Relaxed structures from a DFT study of interstitial F in SiO2 (P3221)

They can include metastable forms, forms that only their symmetry keeps from distorting, and reference structures, such as a clean host or a free molecule. Many lattices were held, and may come from another functional. Learned potentials proposed many of the starting structures, and made any amorphous part.

A supercell with the defect (1 F, 96 O and 48 Si atoms, charge +1), relaxed in r2SCAN:
145
Lattice="-12.2981 4.2602 0 -2.4596 -12.7805 0 7.3788 4.2602 10.8321" pbc="T T T"
Si -6.119 -10.531 0.035
Si -3.612 -6.251 0.006
Si -6.08 -1.971 0.03
O -11.978 -6.04 0.611
O -7.082 -5.99 0.621
O -9.536 -1.781 0.575
O -7.082 2.484 0.588
O -4.651 -10.289 0.665
O -2.153 -6.034 0.653
O -4.627 -1.724 0.7
O -12.013 2.521 0.659
O -2.157 -2.554 1.135
O -2.151 -10.989 1.15
O -9.522 -6.767 1.172
O -4.626 -6.765 1.156
O -11.986 -2.508 1.151
O -7.086 -2.478 1.188
O -4.643 1.72 1.211
O -9.541 1.79 1.153
Si -3.597 -10.735 1.793
Si -10.994 -6.541 1.795
Si -6.09 -6.519 1.783
Si -1.143 -6.538 1.808
Si -8.575 -2.272 1.778
Si -3.604 -2.319 1.793
Si -10.998 2.003 1.808
Si -6.13 1.992 1.788
O -11.52 -7.93 2.429
O -6.638 -7.906 2.404
O -9.091 -3.661 2.414
O -4.152 -3.676 2.448
O -11.509 0.607 2.432
O -1.659 -7.923 2.457
O -6.689 0.629 2.464
O -1.64 0.647 2.46
O -8.576 -1.14 2.937
O -6.077 3.134 2.935
O -3.552 -9.655 2.987
O -10.95 -5.429 2.969
O -6.023 -5.432 2.978
O -1.073 -5.421 2.976
O -3.432 -1.221 3.003
O 1.353 -1.15 2.988
Si -7.573 -8.522 3.559
Si -2.602 -8.511 3.628
Si -10.01 -4.277 3.595
Si -5.096 -4.281 3.619
Si -0.128 -4.28 3.606
Si -2.405 -0.162 3.576
Si -7.647 -0.016 3.613
Si -9.994 4.259 3.608
F -4.782 0.879 3.88
O -10.938 -3.132 4.248
O -6.034 -3.126 4.238
O 1.376 1.164 4.232
O -8.466 -7.413 4.293
O -3.543 -7.362 4.252
O -1.061 -3.126 4.255
O -8.559 1.141 4.266
O -3.438 1.005 4.448
O -9.056 -4.892 4.749
O -4.105 3.574 4.658
O -1.695 -9.136 4.812
O -4.157 -4.87 4.794
O 0.804 -4.883 4.779
O -6.724 -0.662 4.772
O -1.515 -0.622 4.802
O -9.074 3.654 4.794
Si -8.53 -6.255 5.424
Si 1.314 -6.276 5.417
Si -3.61 -6.25 5.426
Si -6.121 -2.017 5.409
Si -8.547 2.268 5.425
Si 1.333 2.263 5.417
Si -1.096 -2.061 5.464
Si -3.588 2.391 5.564
O -7.058 -6.016 6.038
O -4.643 -1.725 6.009
O -7.045 2.481 5.996
O -2.082 2.484 6.04
O -2.15 -6.008 6.063
O -9.519 -1.787 6.052
O 0.344 -1.843 6.124
O 2.792 2.505 6.052
O -4.609 -6.778 6.586
O 0.311 -6.766 6.586
O -7.068 -2.535 6.609
O -2.187 -2.494 6.56
O 0.351 1.72 6.592
O -4.602 1.834 6.646
O -7.055 6.037 6.609
O 2.824 -2.475 6.657
Si -6.075 -6.534 7.213
Si -1.148 -6.519 7.226
Si -8.535 -2.277 7.237
Si -3.659 -2.257 7.185
Si -6.117 2.023 7.234
Si 3.773 2.002 7.237
Si 1.358 -2.287 7.303
Si -1.09 1.963 7.252
O -4.202 -3.642 7.804
O -6.602 0.623 7.847
O -1.693 0.596 7.841
O -4.151 4.835 7.805
O -1.68 -7.901 7.868
O 3.225 -7.908 7.891
O 0.859 -3.677 7.946
O 3.24 0.616 7.868
O -6.029 -5.437 8.398
O -1.082 -5.396 8.387
O 3.831 -5.404 8.389
O -3.581 -1.146 8.356
O 1.375 -1.139 8.439
O -1.064 3.094 8.394
O 3.814 3.112 8.412
O -6.077 3.151 8.383
Si -5.103 -4.259 9
Si -7.537 0.009 9.022
Si -2.648 -0.006 9.011
Si -5.095 4.276 9.003
Si -0.153 4.269 9.036
Si 2.277 -8.511 9.051
Si -0.158 -4.262 9.061
Si 2.317 0.018 9.055
O -6.036 -3.113 9.646
O -1.098 -3.087 9.644
O -3.587 1.158 9.613
O -1.128 5.4 9.644
O -5.989 5.465 9.617
O 1.332 -7.362 9.678
O 3.831 -3.097 9.657
O 1.39 1.177 9.692
O -4.14 -4.857 10.154
O -6.583 -0.595 10.18
O -1.726 -0.606 10.192
O 3.26 -0.589 10.219
O -4.173 3.649 10.171
O 0.775 3.674 10.219
O 5.657 3.67 10.242
O 0.709 -4.879 10.278
Si -6.064 -1.987 10.807
Si -1.168 -1.983 10.824
Si -3.634 2.261 10.797
Si 6.22 2.275 10.821
Si -1.178 6.534 10.798

A supercell with the defect (1 F, 192 O and 96 Si atoms, charge +1), relaxed in r2SCAN:
289
Lattice="-12.2981 4.2602 -10.8321 2.4596 12.7805 -10.8321 2.4596 -4.2602 -16.2481" pbc="T T T"
O -6.021 11.631 -34.934
Si -3.604 10.785 -32.491
O -2.138 11.024 -31.866
O -7.04 10.975 -31.828
O -4.579 10.273 -31.304
Si -8.531 6.254 -30.695
Si -6.035 10.49 -30.656
Si -1.15 10.516 -30.691
O -9.064 4.869 -30.065
O -1.681 9.134 -30.051
O -6.578 9.11 -30.033
O -8.474 7.37 -29.524
O -3.547 7.362 -29.52
O -6.005 11.624 -29.507
Si -7.538 8.511 -28.876
Si -2.622 8.52 -28.888
Si -5.077 12.79 -28.888
O -6.031 5.402 -28.263
O -8.473 9.67 -28.255
O -3.579 9.664 -28.266
O 1.354 9.661 -28.235
O -9.053 3.658 -27.723
O -6.614 7.904 -27.7
O -1.689 7.92 -27.706
O -9.072 12.161 -27.724
O -4.143 12.182 -27.718
Si -8.517 2.274 -27.097
Si -6.081 6.512 -27.089
Si -1.163 6.534 -27.07
Si -8.533 10.78 -27.08
Si -3.636 10.783 -27.102
O -4.606 6.738 -26.479
O -2.16 11.004 -26.488
O -7.062 2.499 -26.447
O -9.525 6.758 -26.444
O 0.296 6.782 -26.406
O -7.072 11.026 -26.445
O -9.526 1.782 -25.925
O -7.064 6.011 -25.907
O -2.153 6.031 -25.895
O -4.613 10.287 -25.914
O 0.286 10.271 -25.892
O -7.066 14.544 -25.915
Si -6.069 1.989 -25.276
Si -3.634 6.243 -25.291
Si 1.312 6.206 -25.299
Si -8.526 6.258 -25.275
Si -6.077 10.52 -25.275
Si -1.196 10.526 -25.297
Si -8.531 14.774 -25.28
O -9.052 13.383 -24.652
O -6.602 0.601 -24.646
O 0.773 4.849 -24.637
O -9.055 4.872 -24.634
O -4.154 4.86 -24.649
O -6.6 9.133 -24.641
O -1.74 9.156 -24.615
O 3.268 9.17 -24.629
O -4.138 13.39 -24.64
O -1.146 11.67 -24.151
O -6.016 3.097 -24.099
O -1.1 3.095 -24.103
O 1.46 7.314 -24.093
O -8.468 7.371 -24.105
O -3.62 7.376 -24.134
O -6.01 11.632 -24.103
O -8.475 15.886 -24.107
Si -7.531 -0.005 -23.471
Si -0.167 4.239 -23.464
Si -9.985 4.274 -23.461
Si -5.08 4.251 -23.47
Si 2.491 8.367 -23.517
Si -7.532 8.52 -23.47
Si -2.7 8.509 -23.464
Si -5.078 12.786 -23.471
F 0.126 9.423 -23.226
O -8.471 1.15 -22.842
O -3.553 1.152 -22.836
O -6.015 5.4 -22.832
O -1.098 5.399 -22.84
O 3.835 5.4 -22.832
O -8.467 9.669 -22.832
O -3.614 9.665 -22.821
O -6.015 13.933 -22.835
O 1.472 9.543 -22.648
O -6.609 -0.614 -22.292
O -9.068 3.644 -22.288
O 0.774 3.645 -22.294
O -4.134 3.651 -22.304
O -6.594 7.906 -22.303
O -1.774 7.867 -22.303
O 3.367 7.902 -22.284
O -9.055 12.17 -22.3
O -4.14 12.179 -22.298
Si -8.511 2.263 -21.671
Si -3.607 2.266 -21.664
Si 1.307 2.258 -21.66
Si -6.07 6.52 -21.667
Si -1.187 6.505 -21.666
Si -8.527 10.783 -21.663
Si -3.633 10.791 -21.66
Si -6.071 15.049 -21.666
Si 3.811 6.469 -21.627
Si 1.319 10.911 -21.516
O 0.287 6.786 -21.053
O -2.142 10.999 -21.058
O -7.052 2.504 -21.038
O -2.143 2.494 -21.027
O 2.771 2.505 -21.031
O -9.527 6.764 -21.023
O -4.603 6.754 -21.032
O -7.062 11.014 -21.025
O -9.538 15.288 -21.018
O -9.499 1.738 -20.493
O -4.6 1.763 -20.49
O 0.314 1.755 -20.487
O -7.065 6.018 -20.495
O -2.15 5.993 -20.478
O 2.744 6.03 -20.509
O -9.524 10.278 -20.493
O -4.598 10.302 -20.463
O -7.068 14.547 -20.495
O 0.306 10.34 -20.44
Si -6.064 1.997 -19.859
Si -1.151 1.989 -19.854
Si -3.619 6.248 -19.854
Si -8.525 6.26 -19.857
Si 1.275 6.264 -19.875
Si -8.529 14.776 -19.859
Si -6.074 10.52 -19.845
Si -1.201 10.538 -19.833
O -6.607 0.613 -19.234
O -1.676 0.605 -19.212
O -9.06 4.874 -19.225
O -4.153 4.869 -19.217
O 0.747 4.883 -19.243
O -6.591 9.13 -19.214
O -1.682 9.137 -19.217
O 3.23 9.127 -19.231
O -9.06 13.391 -19.227
O -4.142 13.388 -19.222
O 1.367 -1.151 -18.682
O -3.556 -1.148 -18.691
O -10.917 3.111 -18.689
O -6.018 3.108 -18.686
O -1.096 3.105 -18.684
O -8.464 7.371 -18.687
O -3.55 7.372 -18.694
O 1.351 7.385 -18.714
O -6.024 11.638 -18.678
O -1.135 11.664 -18.686
Si -2.626 0.002 -18.051
Si 2.303 0.005 -18.059
Si -0.165 4.261 -18.056
Si 2.291 8.515 -18.053
Si -9.984 12.765 -18.059
Si -9.985 4.273 -18.046
Si -5.09 4.262 -18.047
Si -7.532 8.521 -18.047
Si -2.621 8.517 -18.046
Si -5.078 12.782 -18.049
O -8.479 1.158 -17.427
O -3.557 1.156 -17.418
O 1.368 1.151 -17.419
O -10.938 5.409 -17.416
O -6.023 5.415 -17.416
O -1.098 5.406 -17.412
O -8.472 9.671 -17.419
O -3.549 9.673 -17.417
O 1.364 9.675 -17.428
O -6.012 13.935 -17.416
O -1.71 -0.616 -16.867
O -9.054 3.657 -16.881
O -4.157 3.654 -16.875
O 0.791 3.658 -16.898
O -6.603 7.914 -16.872
O -1.675 7.91 -16.886
O -9.054 12.17 -16.882
O -4.141 12.172 -16.881
O 0.774 12.166 -16.902
Si 1.312 2.272 -16.256
Si 1.304 10.787 -16.251
Si -1.183 -2.001 -16.241
Si -8.528 2.268 -16.249
Si -3.616 2.272 -16.249
Si -10.991 6.525 -16.243
Si -6.073 6.527 -16.242
Si -1.152 6.524 -16.244
Si -8.526 10.781 -16.246
Si -3.613 10.787 -16.245
O 0.279 -1.76 -15.594
O -7.06 2.492 -15.62
O -2.15 2.52 -15.621
O -9.524 6.753 -15.616
O -4.606 6.764 -15.613
O 0.316 6.757 -15.617
O -7.063 11.018 -15.612
O -2.148 11.024 -15.612
O 2.769 11.018 -15.619
O -4.599 1.755 -15.07
O 0.31 1.769 -15.087
O -7.063 6.016 -15.071
O -2.146 6.029 -15.071
O 2.773 6.014 -15.078
O -9.527 10.281 -15.079
O -4.604 10.276 -15.075
O 0.309 10.283 -15.083
Si 1.324 -2.214 -14.462
Si -1.153 2.014 -14.457
Si -6.068 1.993 -14.445
Si -8.53 6.249 -14.443
Si -3.612 6.263 -14.439
Si 1.309 6.251 -14.444
Si -6.069 10.509 -14.442
Si -1.154 10.516 -14.442
O -1.695 0.623 -13.833
O -9.062 4.863 -13.814
O -4.141 4.876 -13.808
O 0.777 4.867 -13.809
O -6.603 9.126 -13.808
O -1.682 9.132 -13.805
O 1.365 -1.135 -13.266
O -6.01 3.109 -13.277
O -1.09 3.107 -13.269
O -8.475 7.363 -13.273
O -3.552 7.376 -13.266
O 1.372 7.366 -13.275
O -1.092 11.627 -13.268
Si -2.646 0.014 -12.689
Si -9.996 4.256 -12.643
Si -5.078 4.262 -12.642
Si -0.157 4.263 -12.637
Si -7.542 8.516 -12.641
Si -2.613 8.523 -12.632
Si 2.315 8.514 -12.646
Si -0.163 12.781 -12.633
O -3.538 1.129 -11.965
O 1.367 1.151 -11.992
O -10.931 5.409 -12.007
O -6.014 5.407 -12.001
O -1.096 5.41 -12.003
O -3.537 9.677 -11.984
O 1.382 9.675 -12.022
O -1.659 -0.677 -11.576
O -4.138 3.643 -11.478
O -9.061 3.653 -11.469
O 0.775 3.654 -11.463
O -6.606 7.911 -11.468
O -1.674 7.915 -11.463
O 0.768 12.171 -11.456
Si 1.314 10.779 -10.851
Si -3.613 2.273 -10.819
Si 1.309 2.273 -10.826
Si -6.074 6.526 -10.835
Si -1.152 6.523 -10.832
O 0.365 -1.775 -10.206
O -7.067 2.498 -10.197
O -2.146 2.508 -10.192
O -4.608 6.759 -10.201
O 0.312 6.756 -10.196
O 0.306 1.748 -9.666
O -4.607 1.762 -9.653
O -7.065 6.018 -9.662
O -2.148 6.02 -9.662
O 0.31 10.251 -9.689
Si 1.362 -2.284 -8.993
Si -6.076 1.995 -9.022
Si -1.152 1.999 -9.024
Si -3.616 6.246 -9.032
Si 1.309 6.247 -9.029
O -1.691 0.595 -8.419
O -4.145 4.861 -8.399
O 0.777 4.863 -8.393
O -6.014 3.108 -7.851
O 1.37 7.364 -7.858
O -1.087 3.097 -7.844
Si -2.626 0.015 -7.223
Si -5.078 4.261 -7.221
Si -0.154 4.258 -7.217
O -3.543 1.173 -6.59
O -1.092 5.407 -6.584
O -4.141 3.661 -6.047
O 0.781 3.651 -6.047
Si -3.61 2.279 -5.41
O -2.145 2.504 -4.776
O -4.605 1.76 -4.245
O 0.311 1.758 -4.241
Si -1.152 1.997 -3.605
O -1.688 0.615 -2.966
